Relaxed structures: R-3m MoB2(10-14) on P-6m2 WC(10-11)

1 cell of MoB2(10-14) on 2 of WC(10-11), with [1-210] along [1-210]; the film is strained by −2.7% and −3.5% in the plane and +1.4% along its normal. The learned potential PET-MAD placed the film on the substrate, for up to three pairs of terminations. DFT then relaxed up to 6 Å on each side of the interface, with the rest of the substrate held and the rest of the film rigid, and the same atoms of each slab alone.

The strained slab of R-3m MoB2(10-14) alone (20 B and 10 Mo atoms), relaxed in r2SCAN+rVV10:
30
Lattice="2.9049 0 0 0 7.5774 0 0 0 24" pbc="T T F"
B 2.903 3.202 6.792
Mo 1.451 1.494 6.921
B 2.903 7.373 6.924
B 1.451 3.707 7.36
Mo 2.904 5.327 7.835
B 1.451 7.064 7.768
B 1.451 0.832 9.086
Mo 2.904 2.586 9.163
B 1.451 4.324 9.198
B 2.903 4.709 10.011
Mo 1.451 6.474 10.143
B 2.903 0.661 10.178
B 2.904 1.953 11.44
Mo 1.451 3.719 11.514
B 2.903 5.474 11.598
B 1.45 5.827 12.411
Mo 2.903 0.027 12.466
B 1.452 1.786 12.544
B 1.452 3.112 13.805
Mo 2.904 4.869 13.874
B 1.45 6.656 13.958
Mo 1.451 1.174 14.84
B 2.902 7.005 14.778
B 2.903 2.917 14.896
Mo 1.451 5.976 16.144
B 2.903 4.271 16.254
B 2.902 0.05 16.54
B 1.451 3.897 16.995
Mo 2.903 2.213 17.052
B 1.45 0.507 17.185
